Relaxed structures from a DFT study of HfCp2Cl2 adsorbed on diamond(100)-(2×1), with one H on each dimer atom

They can include metastable forms and reference structures, such as a clean host or a free molecule. Learned potentials proposed many of the starting structures, and made any amorphous part.

A slab (C138Cl2H42Hf), relaxed in r2SCAN+rVV10 with the first 64 atoms held:
183
Lattice="10.0616 0 0 0 10.0616 0 0 0 29" pbc="T T F"
H 0 0.053 5.001
H 2.515 0.054 5
H 5.031 0.055 5
H 7.546 0.054 5
H 0 2.539 5.028
H 2.516 2.54 5.028
H 5.031 2.541 5.029
H 7.546 2.54 5.028
H 0 5.085 5
H 2.516 5.085 5
H 5.031 5.085 5.001
H 7.546 5.085 5
H 0 7.57 5.028
H 2.517 7.57 5.029
H 5.031 7.57 5.028
H 7.545 7.57 5.029
C 0 0.473 6.012
C 2.515 0.473 6.011
C 5.031 0.474 6.012
C 7.546 0.473 6.011
C 0 2.096 6.029
C 2.515 2.097 6.029
C 5.031 2.097 6.03
C 7.546 2.097 6.029
C 0 5.504 6.012
C 2.515 5.504 6.012
C 5.031 5.504 6.012
C 7.546 5.504 6.012
C 0 7.127 6.03
C 2.516 7.127 6.03
C 5.031 7.127 6.029
C 7.546 7.127 6.03
C 1.258 0.11 6.818
C 3.773 0.11 6.818
C 6.288 0.11 6.818
C 8.804 0.11 6.818
C 1.258 2.446 6.843
C 3.773 2.446 6.844
C 6.289 2.446 6.844
C 8.804 2.446 6.843
C 1.258 5.141 6.818
C 3.773 5.141 6.819
C 6.288 5.141 6.819
C 8.804 5.141 6.818
C 1.258 7.477 6.843
C 3.774 7.477 6.843
C 6.288 7.477 6.843
C 8.804 7.477 6.843
C 1.258 3.808 7.638
C 3.773 3.808 7.638
C 6.289 3.808 7.638
C 8.804 3.808 7.638
C 1.258 8.839 7.638
C 3.773 8.839 7.638
C 6.288 8.839 7.638
C 8.804 8.839 7.638
C 1.258 1.258 7.823
C 3.773 1.258 7.823
C 6.288 1.258 7.823
C 8.804 1.258 7.823
C 1.258 6.289 7.823
C 3.773 6.289 7.824
C 6.288 6.289 7.824
C 8.804 6.289 7.823
C 0 3.808 8.563
C 2.516 3.808 8.563
C 5.031 3.808 8.563
C 7.546 3.808 8.563
C 0 8.839 8.563
C 2.515 8.839 8.563
C 5.031 8.839 8.563
C 7.546 8.839 8.563
C 0 1.261 8.675
C 2.515 1.261 8.675
C 5.031 1.261 8.675
C 7.546 1.261 8.675
C 0 6.292 8.675
C 2.515 6.292 8.675
C 5.031 6.292 8.676
C 7.546 6.292 8.675
C 0 2.556 9.456
C 2.515 2.556 9.456
C 5.031 2.556 9.457
C 7.546 2.556 9.457
C 0 7.586 9.456
C 2.515 7.587 9.457
C 5.031 7.587 9.457
C 7.546 7.587 9.456
C 0 0.008 9.568
C 2.515 0.008 9.568
C 5.031 0.008 9.569
C 7.546 0.008 9.569
C 0 5.039 9.569
C 2.515 5.039 9.569
C 5.031 5.039 9.569
C 7.546 5.039 9.569
C 1.257 2.558 10.307
C 3.773 2.558 10.308
C 6.289 2.558 10.308
C 8.804 2.558 10.308
C 1.258 7.589 10.308
C 3.773 7.589 10.308
C 6.288 7.589 10.309
C 8.803 7.589 10.307
C 1.257 0.009 10.493
C 3.773 0.009 10.494
C 6.289 0.009 10.494
C 8.804 0.009 10.494
C 1.258 5.039 10.494
C 3.773 5.039 10.494
C 6.289 5.039 10.495
C 8.804 5.039 10.494
C 1.256 1.371 11.286
C 3.773 1.371 11.288
C 6.29 1.371 11.289
C 8.804 1.371 11.289
C 1.257 3.706 11.313
C 3.773 3.706 11.314
C 6.289 3.707 11.314
C 8.804 3.706 11.314
C 1.257 6.401 11.288
C 3.773 6.402 11.289
C 6.289 6.402 11.29
C 8.803 6.402 11.287
C 1.256 8.738 11.312
C 3.773 8.738 11.313
C 6.29 8.738 11.314
C 8.804 8.737 11.312
C 0.001 1.72 12.104
C 2.514 1.72 12.098
C 5.032 1.722 12.102
C 7.547 1.72 12.104
C 0 3.342 12.12
C 2.515 3.343 12.12
C 5.031 3.344 12.12
C 7.547 3.343 12.121
C 2.515 6.751 12.102
C 5.031 6.752 12.103
C 7.547 6.753 12.103
C 10.06 6.752 12.1
C 2.514 8.375 12.118
C 5.031 8.375 12.119
C 7.547 8.376 12.121
C 10.061 8.376 12.12
H -0.001 1.277 13.104
H 2.507 1.274 13.096
H 5.037 1.286 13.106
H 7.55 1.28 13.107
H 0 3.761 13.132
H 2.516 3.762 13.132
H 5.03 3.76 13.133
H 7.547 3.761 13.132
H 2.518 6.303 13.101
H 5.03 6.308 13.105
H 7.548 6.311 13.105
H 10.054 6.299 13.098
H 2.509 8.8 13.129
H 5.037 8.796 13.131
H 7.552 8.796 13.132
H 10.054 8.806 13.126
H 1.048 7.503 14.636
H 3.711 0.174 14.668
H 1.82 2.014 15.162
H 3.651 7.722 15.214
C 3.455 0.58 15.635
C 1.489 7.397 15.614
Cl 9.827 0.017 15.697
C 2.476 1.569 15.893
C 2.857 7.533 15.922
C 0.786 7.154 16.82
C 4.069 0.245 16.871
H 9.778 7.051 16.917
Hf 1.718 9.483 16.979
H 4.875 9.603 17.006
C 2.452 1.812 17.279
C 3.003 7.381 17.328
H 1.773 2.47 17.798
C 3.444 0.998 17.884
C 1.724 7.122 17.871
H 3.928 7.421 17.882
H 3.658 0.945 18.94
H 1.499 6.986 18.916
Cl 0.778 9.804 19.158

A slab (C138Cl2H42Hf), relaxed in r2SCAN+rVV10 with the first 64 atoms held:
183
Lattice="10.0616 0 0 0 10.0616 0 0 0 29" pbc="T T F"
H 0 0.053 5.001
H 2.515 0.054 5
H 5.031 0.055 5
H 7.546 0.054 5
H 0 2.539 5.028
H 2.516 2.54 5.028
H 5.031 2.541 5.029
H 7.546 2.54 5.028
H 0 5.085 5
H 2.516 5.085 5
H 5.031 5.085 5.001
H 7.546 5.085 5
H 0 7.57 5.028
H 2.517 7.57 5.029
H 5.031 7.57 5.028
H 7.545 7.57 5.029
C 0 0.473 6.012
C 2.515 0.473 6.011
C 5.031 0.474 6.012
C 7.546 0.473 6.011
C 0 2.096 6.029
C 2.515 2.097 6.029
C 5.031 2.097 6.03
C 7.546 2.097 6.029
C 0 5.504 6.012
C 2.515 5.504 6.012
C 5.031 5.504 6.012
C 7.546 5.504 6.012
C 0 7.127 6.03
C 2.516 7.127 6.03
C 5.031 7.127 6.029
C 7.546 7.127 6.03
C 1.258 0.11 6.818
C 3.773 0.11 6.818
C 6.288 0.11 6.818
C 8.804 0.11 6.818
C 1.258 2.446 6.843
C 3.773 2.446 6.844
C 6.289 2.446 6.844
C 8.804 2.446 6.843
C 1.258 5.141 6.818
C 3.773 5.141 6.819
C 6.288 5.141 6.819
C 8.804 5.141 6.818
C 1.258 7.477 6.843
C 3.774 7.477 6.843
C 6.288 7.477 6.843
C 8.804 7.477 6.843
C 1.258 3.808 7.638
C 3.773 3.808 7.638
C 6.289 3.808 7.638
C 8.804 3.808 7.638
C 1.258 8.839 7.638
C 3.773 8.839 7.638
C 6.288 8.839 7.638
C 8.804 8.839 7.638
C 1.258 1.258 7.823
C 3.773 1.258 7.823
C 6.288 1.258 7.823
C 8.804 1.258 7.823
C 1.258 6.289 7.823
C 3.773 6.289 7.824
C 6.288 6.289 7.824
C 8.804 6.289 7.823
C 0 3.809 8.563
C 2.515 3.808 8.563
C 5.031 3.808 8.563
C 7.546 3.809 8.563
C 0 8.84 8.563
C 2.515 8.839 8.563
C 5.03 8.84 8.563
C 7.546 8.84 8.563
C 0 1.261 8.674
C 2.516 1.261 8.675
C 5.031 1.261 8.675
C 7.546 1.261 8.675
C 0 6.292 8.675
C 2.515 6.292 8.675
C 5.03 6.292 8.675
C 7.546 6.292 8.675
C 0 2.556 9.456
C 2.516 2.556 9.457
C 5.031 2.556 9.457
C 7.546 2.555 9.456
C 0 7.587 9.456
C 2.516 7.586 9.457
C 5.031 7.587 9.457
C 7.546 7.587 9.456
C 0 0.009 9.568
C 2.516 0.009 9.569
C 5.031 0.009 9.569
C 7.546 0.009 9.568
C 0 5.039 9.568
C 2.516 5.039 9.569
C 5.031 5.039 9.569
C 7.546 5.04 9.568
C 1.258 2.558 10.308
C 3.774 2.558 10.308
C 6.289 2.559 10.308
C 8.804 2.558 10.307
C 1.258 7.589 10.308
C 3.773 7.589 10.309
C 6.288 7.589 10.307
C 8.804 7.589 10.307
C 1.258 0.009 10.494
C 3.773 0.009 10.495
C 6.288 0.009 10.494
C 8.804 0.01 10.494
C 1.258 5.04 10.493
C 3.773 5.039 10.494
C 6.289 5.04 10.494
C 8.804 5.04 10.493
C 1.258 1.371 11.29
C 3.774 1.371 11.29
C 6.289 1.372 11.29
C 8.804 1.372 11.289
C 1.258 3.707 11.312
C 3.774 3.707 11.313
C 6.289 3.707 11.313
C 8.803 3.707 11.31
C 1.258 6.402 11.289
C 3.774 6.401 11.29
C 6.288 6.403 11.288
C 8.803 6.403 11.288
C 1.258 8.738 11.312
C 3.774 8.738 11.314
C 6.288 8.738 11.311
C 8.804 8.739 11.312
C 0 1.723 12.103
C 2.516 1.721 12.103
C 5.031 1.722 12.104
C 7.546 1.723 12.103
C 2.516 3.344 12.118
C 5.032 3.345 12.121
C 7.547 3.346 12.121
C 10.06 3.345 12.115
C -0.001 6.753 12.101
C 2.516 6.753 12.102
C 5.032 6.752 12.104
C 7.546 6.752 12.103
C 0.001 8.377 12.118
C 2.515 8.376 12.12
C 5.031 8.375 12.12
C 7.545 8.376 12.117
H 0.001 1.282 13.106
H 2.515 1.283 13.107
H 5.032 1.282 13.106
H 7.546 1.282 13.106
H 2.523 3.758 13.131
H 5.035 3.764 13.132
H 7.545 3.768 13.13
H 10.054 3.77 13.122
H 2.521 6.309 13.104
H 5.037 6.311 13.106
H 7.54 6.304 13.102
H 10.056 6.306 13.103
H 0.005 8.805 13.125
H 2.515 8.799 13.13
H 5.033 8.795 13.131
H 7.538 8.807 13.124
H 1.234 4.822 14.707
H 8.651 7.662 14.659
H 1.201 7.332 15.148
H 9.313 3.075 15.18
C 9.132 7.757 15.619
C 0.946 4.431 15.672
Cl 7.331 5.143 15.721
C 9.98 3.49 15.918
C 0.441 7.56 15.881
C 8.484 8.04 16.847
C 1.559 4.74 16.915
Hf 9.311 5.673 16.992
H 7.425 8.192 16.982
H 2.397 5.404 17.058
C 9.926 3.252 17.305
C 0.644 7.717 17.28
H 9.21 2.628 17.815
H 1.585 7.641 17.801
C 0.886 4.019 17.921
C 9.46 8.036 17.865
H 9.276 8.189 18.915
H 1.086 4.064 18.98
Cl 8.358 5.423 19.176

A slab (C138Cl2H42Hf), relaxed in r2SCAN+rVV10 with the first 64 atoms held:
183
Lattice="10.0616 0 0 0 10.0616 0 0 0 29" pbc="T T F"
H 0 0.053 5.001
H 2.515 0.054 5
H 5.031 0.055 5
H 7.546 0.054 5
H 0 2.539 5.028
H 2.516 2.54 5.028
H 5.031 2.541 5.029
H 7.546 2.54 5.028
H 0 5.085 5
H 2.516 5.085 5
H 5.031 5.085 5.001
H 7.546 5.085 5
H 0 7.57 5.028
H 2.517 7.57 5.029
H 5.031 7.57 5.028
H 7.545 7.57 5.029
C 0 0.473 6.012
C 2.515 0.473 6.011
C 5.031 0.474 6.012
C 7.546 0.473 6.011
C 0 2.096 6.029
C 2.515 2.097 6.029
C 5.031 2.097 6.03
C 7.546 2.097 6.029
C 0 5.504 6.012
C 2.515 5.504 6.012
C 5.031 5.504 6.012
C 7.546 5.504 6.012
C 0 7.127 6.03
C 2.516 7.127 6.03
C 5.031 7.127 6.029
C 7.546 7.127 6.03
C 1.258 0.11 6.818
C 3.773 0.11 6.818
C 6.288 0.11 6.818
C 8.804 0.11 6.818
C 1.258 2.446 6.843
C 3.773 2.446 6.844
C 6.289 2.446 6.844
C 8.804 2.446 6.843
C 1.258 5.141 6.818
C 3.773 5.141 6.819
C 6.288 5.141 6.819
C 8.804 5.141 6.818
C 1.258 7.477 6.843
C 3.774 7.477 6.843
C 6.288 7.477 6.843
C 8.804 7.477 6.843
C 1.258 3.808 7.638
C 3.773 3.808 7.638
C 6.289 3.808 7.638
C 8.804 3.808 7.638
C 1.258 8.839 7.638
C 3.773 8.839 7.638
C 6.288 8.839 7.638
C 8.804 8.839 7.638
C 1.258 1.258 7.823
C 3.773 1.258 7.823
C 6.288 1.258 7.823
C 8.804 1.258 7.823
C 1.258 6.289 7.823
C 3.773 6.289 7.824
C 6.288 6.289 7.824
C 8.804 6.289 7.823
C 0 3.809 8.563
C 2.516 3.809 8.563
C 5.031 3.809 8.563
C 7.546 3.809 8.563
C 0 8.839 8.563
C 2.515 8.839 8.563
C 5.03 8.839 8.563
C 7.546 8.839 8.563
C 0 1.261 8.674
C 2.515 1.261 8.675
C 5.03 1.261 8.675
C 7.546 1.261 8.674
C 0 6.292 8.675
C 2.515 6.292 8.675
C 5.03 6.292 8.675
C 7.546 6.292 8.675
C 0 2.556 9.456
C 2.516 2.556 9.456
C 5.031 2.556 9.456
C 7.546 2.556 9.457
C 0 7.586 9.456
C 2.515 7.587 9.457
C 5.03 7.587 9.457
C 7.546 7.587 9.456
C 0 0.008 9.568
C 2.515 0.008 9.568
C 5.03 0.008 9.568
C 7.546 0.008 9.568
C 0 5.039 9.569
C 2.515 5.039 9.569
C 5.031 5.039 9.569
C 7.546 5.039 9.569
C 1.258 2.558 10.307
C 3.773 2.558 10.308
C 6.288 2.558 10.308
C 8.804 2.558 10.308
C 1.258 7.589 10.308
C 3.773 7.589 10.309
C 6.288 7.589 10.307
C 8.804 7.589 10.308
C 1.258 0.009 10.493
C 3.773 0.009 10.494
C 6.288 0.009 10.492
C 8.804 0.009 10.492
C 1.257 5.039 10.495
C 3.773 5.039 10.495
C 6.289 5.039 10.495
C 8.804 5.039 10.495
C 1.259 1.371 11.286
C 3.773 1.371 11.289
C 6.288 1.371 11.287
C 8.805 1.37 11.287
C 1.258 3.706 11.314
C 3.773 3.706 11.314
C 6.288 3.706 11.314
C 8.804 3.706 11.315
C 1.258 6.402 11.29
C 3.773 6.402 11.29
C 6.288 6.402 11.289
C 8.804 6.403 11.29
C 1.258 8.738 11.312
C 3.772 8.738 11.313
C 6.287 8.739 11.31
C 8.805 8.739 11.311
C 0.002 1.718 12.1
C 2.515 1.72 12.103
C 5.03 1.72 12.102
C 7.546 1.719 12.099
C 0.001 3.341 12.121
C 2.515 3.342 12.12
C 5.031 3.343 12.121
C 7.546 3.342 12.121
C 0 6.753 12.104
C 2.515 6.754 12.104
C 5.03 6.753 12.103
C 7.545 6.753 12.102
C 0.001 8.378 12.119
C 2.515 8.377 12.121
C 5.03 8.376 12.119
C 7.545 8.378 12.114
H 0.017 1.266 13.096
H 2.511 1.28 13.104
H 5.029 1.28 13.106
H 7.54 1.274 13.099
H 0.002 3.761 13.133
H 2.515 3.758 13.133
H 5.03 3.761 13.133
H 7.546 3.759 13.134
H 0 6.308 13.104
H 2.515 6.309 13.105
H 5.031 6.312 13.106
H 7.544 6.308 13.104
H 0.009 8.809 13.126
H 2.512 8.802 13.13
H 5.029 8.798 13.13
H 7.539 8.813 13.12
H 8.528 7.822 14.683
H 8.963 1.828 14.84
H 1.072 7.495 15.204
H 7.051 10.049 15.237
Cl 1.391 0.3 15.546
C 8.964 7.672 15.658
C 8.555 1.531 15.793
C 0.276 7.47 15.932
C 7.565 0.548 16.003
C 8.261 7.593 16.887
H 7.192 7.677 17.009
Hf 9.652 9.665 16.985
C 8.965 2.023 17.055
H 9.743 2.749 17.229
C 0.428 7.312 17.322
C 7.348 0.445 17.406
H 1.359 7.196 17.853
C 9.202 7.389 17.917
H 6.631 9.864 17.894
C 8.202 1.367 18.046
H 8.99 7.326 18.973
H 8.299 1.507 19.11
Cl 0.717 9.986 19.075

A slab (C138Cl2H42Hf), relaxed in r2SCAN+rVV10 with the first 64 atoms held:
183
Lattice="10.0616 0 0 0 10.0616 0 0 0 29" pbc="T T F"
H 0 0.053 5.001
H 2.515 0.054 5
H 5.031 0.055 5
H 7.546 0.054 5
H 0 2.539 5.028
H 2.516 2.54 5.028
H 5.031 2.541 5.029
H 7.546 2.54 5.028
H 0 5.085 5
H 2.516 5.085 5
H 5.031 5.085 5.001
H 7.546 5.085 5
H 0 7.57 5.028
H 2.517 7.57 5.029
H 5.031 7.57 5.028
H 7.545 7.57 5.029
C 0 0.473 6.012
C 2.515 0.473 6.011
C 5.031 0.474 6.012
C 7.546 0.473 6.011
C 0 2.096 6.029
C 2.515 2.097 6.029
C 5.031 2.097 6.03
C 7.546 2.097 6.029
C 0 5.504 6.012
C 2.515 5.504 6.012
C 5.031 5.504 6.012
C 7.546 5.504 6.012
C 0 7.127 6.03
C 2.516 7.127 6.03
C 5.031 7.127 6.029
C 7.546 7.127 6.03
C 1.258 0.11 6.818
C 3.773 0.11 6.818
C 6.288 0.11 6.818
C 8.804 0.11 6.818
C 1.258 2.446 6.843
C 3.773 2.446 6.844
C 6.289 2.446 6.844
C 8.804 2.446 6.843
C 1.258 5.141 6.818
C 3.773 5.141 6.819
C 6.288 5.141 6.819
C 8.804 5.141 6.818
C 1.258 7.477 6.843
C 3.774 7.477 6.843
C 6.288 7.477 6.843
C 8.804 7.477 6.843
C 1.258 3.808 7.638
C 3.773 3.808 7.638
C 6.289 3.808 7.638
C 8.804 3.808 7.638
C 1.258 8.839 7.638
C 3.773 8.839 7.638
C 6.288 8.839 7.638
C 8.804 8.839 7.638
C 1.258 1.258 7.823
C 3.773 1.258 7.823
C 6.288 1.258 7.823
C 8.804 1.258 7.823
C 1.258 6.289 7.823
C 3.773 6.289 7.824
C 6.288 6.289 7.824
C 8.804 6.289 7.823
C 0 3.808 8.563
C 2.515 3.808 8.563
C 5.031 3.808 8.563
C 7.546 3.809 8.563
C 0 8.839 8.563
C 2.515 8.839 8.563
C 5.031 8.839 8.563
C 7.546 8.839 8.563
C 0 1.261 8.675
C 2.515 1.261 8.675
C 5.031 1.261 8.675
C 7.546 1.261 8.675
C 0 6.292 8.675
C 2.515 6.292 8.675
C 5.031 6.292 8.675
C 7.546 6.292 8.675
C 0 2.556 9.457
C 2.515 2.556 9.457
C 5.031 2.556 9.457
C 7.546 2.556 9.457
C 0 7.587 9.456
C 2.515 7.587 9.456
C 5.031 7.587 9.456
C 7.546 7.587 9.456
C 0 0.008 9.569
C 2.515 0.009 9.568
C 5.031 0.009 9.568
C 7.546 0.008 9.569
C 0 5.039 9.568
C 2.516 5.039 9.569
C 5.031 5.039 9.569
C 7.546 5.039 9.569
C 1.258 2.558 10.309
C 3.773 2.559 10.309
C 6.288 2.559 10.309
C 8.804 2.558 10.309
C 1.258 7.589 10.307
C 3.772 7.589 10.307
C 6.289 7.589 10.306
C 8.804 7.589 10.308
C 1.258 0.009 10.494
C 3.773 0.009 10.493
C 6.289 0.009 10.494
C 8.804 0.009 10.494
C 1.258 5.04 10.494
C 3.773 5.04 10.494
C 6.288 5.04 10.494
C 8.804 5.04 10.494
C 1.258 1.371 11.29
C 3.773 1.371 11.289
C 6.288 1.371 11.29
C 8.804 1.371 11.29
C 1.258 3.707 11.314
C 3.773 3.707 11.314
C 6.288 3.707 11.313
C 8.804 3.707 11.314
C 1.259 6.402 11.287
C 3.773 6.402 11.289
C 6.288 6.402 11.287
C 8.804 6.401 11.288
C 1.259 8.737 11.312
C 3.773 8.738 11.31
C 6.288 8.737 11.311
C 8.804 8.737 11.313
C 0 1.722 12.103
C 2.516 1.722 12.104
C 5.03 1.723 12.103
C 7.546 1.723 12.102
C 0 3.345 12.12
C 2.516 3.345 12.12
C 5.031 3.346 12.121
C 7.546 3.346 12.121
C 7.546 6.749 12.102
C 0.001 6.751 12.1
C 2.516 6.752 12.103
C 5.031 6.752 12.103
C 0.001 8.375 12.119
C 2.516 8.375 12.119
C 5.03 8.374 12.114
C 7.546 8.373 12.118
H 0.002 1.28 13.106
H 2.517 1.281 13.106
H 5.025 1.285 13.107
H 7.547 1.283 13.107
H -0.001 3.764 13.132
H 2.517 3.764 13.132
H 5.033 3.766 13.132
H 7.543 3.767 13.132
H 0.009 6.301 13.099
H 2.516 6.31 13.105
H 5.036 6.313 13.105
H 7.534 6.304 13.101
H 0.007 8.796 13.129
H 2.515 8.797 13.13
H 5.027 8.799 13.121
H 7.543 8.792 13.13
H 8.854 7.308 14.658
H 6.111 9.922 14.726
H 4.32 7.957 15.108
H 8.584 9.892 15.305
C 8.946 7.726 15.647
Cl 6.314 5.913 15.711
C 5.685 9.623 15.672
C 4.72 8.607 15.87
C 8.783 9.083 15.991
C 9.199 6.998 16.838
C 5.965 0.146 16.936
H 9.323 5.928 16.909
Hf 6.849 7.877 17.003
H 6.64 0.968 17.116
C 4.434 8.536 17.248
C 8.924 9.196 17.401
H 3.78 7.824 17.726
C 9.205 7.908 17.912
C 5.198 9.534 17.906
H 8.862 0.044 17.978
H 9.336 7.658 18.952
H 5.213 9.718 18.969
Cl 6.527 6.916 19.173
